Relaxed structures: I4/m Nb5Se4(110) on I4/m Ti5Se4(110)

2 cells of Nb5Se4(110) on 2 of Ti5Se4(110), with [1-11] along [001]; the film is strained by +2.3% and −3.6% in the plane and +0.4% along its normal. The learned potential PET-MAD placed the film on the substrate, for up to three pairs of terminations. DFT then relaxed up to 6 Å on each side of the interface, with the rest of the substrate held and the rest of the film rigid, and the same atoms of each slab alone.

The interface (20 Nb, 32 Se and 20 Ti atoms), relaxed in r2SCAN+rVV10:
72
Lattice="-6.9694 0 0 1.7423 -6.8293 0 0 0 38.4" pbc="T T F"
Se -5.228 -5.372 6.586
Se -1.743 -5.372 6.586
Ti -5.229 -0.408 6.891
Ti -1.744 -0.408 6.891
Se -3.485 -2.242 7.333
Se -0.001 -2.242 7.333
Ti -3.485 -4.584 8.358
Ti 0 -4.584 8.358
Ti -5.226 -6.817 8.863
Ti -1.741 -6.817 8.863
Ti -5.227 -2.189 9.267
Ti -1.743 -2.189 9.267
Se -5.228 -4.556 10.288
Se -1.744 -4.556 10.288
Ti -3.485 -6.383 11.022
Ti 0 -6.383 11.022
Se -3.485 -1.47 11.076
Se 0 -1.47 11.076
Se -3.488 -5.406 13.423
Se 0.001 -5.371 13.404
Ti -3.467 -0.475 13.444
Ti -0.017 -0.482 13.448
Se -1.742 -2.309 14.13
Se -5.223 -2.278 14.172
Ti -5.22 -4.67 15.252
Ti -1.764 -4.673 15.261
Ti -1.695 -0.032 15.592
Ti -5.27 -0.026 15.68
Ti -3.457 -2.29 16.05
Ti -0.02 -2.298 16.052
Se 0.003 -4.681 17.145
Se -3.54 -4.617 17.244
Se -1.729 -1.456 17.747
Ti -1.841 -6.456 17.805
Se -5.226 -1.61 17.82
Ti -5.153 -6.474 18.028
Se -1.426 -5.952 20.161
Nb -3.83 -4.952 20.229
Se -2.581 -2.649 20.303
Nb -4.796 -1.184 20.367
Se -0.167 -0.124 20.771
Se 0.891 -3.53 20.877
Nb -1.373 -4.199 22.131
Nb -2.328 -0.664 22.129
Nb -3.102 -6.361 22.56
Nb -3.981 -2.995 22.567
Nb -5.619 -5.26 22.931
Nb -6.491 -1.772 22.94
Se -1.776 -2.413 24.101
Se -0.874 -5.821 24.175
Nb -3.146 -4.582 24.796
Nb -4.017 -1.168 24.796
Se -4.661 -6.801 24.93
Se -5.533 -3.386 24.93
Se -2.048 -4.289 27.158
Se -2.92 -0.874 27.158
Nb -3.562 -6.504 27.3
Nb -4.434 -3.089 27.3
Se 1.172 -5.257 27.933
Se 0.3 -1.843 27.933
Nb -1.07 -5.858 29.097
Nb -1.941 -2.443 29.097
Nb -3.616 -4.697 29.517
Nb -4.487 -1.283 29.517
Nb 0.818 -3.53 29.986
Nb -0.054 -0.115 29.986
Se -1.397 -4.123 31.182
Se -2.268 -0.708 31.182
Nb -2.79 -6.301 31.528
Nb -3.661 -2.887 31.528
Se -5.103 -5.075 31.96
Se -5.974 -1.661 31.96

The strained slab of I4/m Nb5Se4(110) alone (20 Nb and 16 Se atoms), relaxed in r2SCAN+rVV10:
36
Lattice="-6.9694 0 0 1.7423 -6.8293 0 0 0 25.6" pbc="T T F"
Se -1.421 -6.009 6.661
Se -2.524 -2.654 7.012
Nb -3.74 -5.004 7.409
Nb -4.717 -1.18 7.415
Se 0.91 -3.574 7.726
Se -0.093 -0.178 7.896
Nb -1.417 -4.395 8.855
Nb -2.455 -0.597 8.881
Nb -3.947 -3.032 9.405
Nb -3.182 -6.435 9.585
Nb 1.306 -5.172 9.894
Nb -6.433 -1.954 9.885
Se -1.808 -2.466 10.892
Se -0.923 -5.865 11.048
Nb -3.148 -4.624 11.738
Nb -4.019 -1.209 11.738
Se -5.534 -3.427 11.871
Se -6.406 -0.013 11.871
Se -2.05 -4.33 14.099
Se -2.921 -0.915 14.099
Nb -3.564 -6.545 14.242
Nb -4.435 -3.131 14.242
Se 1.17 -5.299 14.874
Se 0.299 -1.884 14.874
Nb -1.072 -5.899 16.038
Nb -1.943 -2.485 16.038
Nb -3.618 -4.739 16.458
Nb -4.489 -1.324 16.458
Nb 0.816 -3.571 16.927
Nb -0.055 -0.156 16.927
Se -1.398 -4.164 18.124
Se -2.27 -0.749 18.124
Nb -2.791 -6.343 18.47
Nb -3.663 -2.928 18.47
Se -5.104 -5.117 18.902
Se -5.976 -1.702 18.902
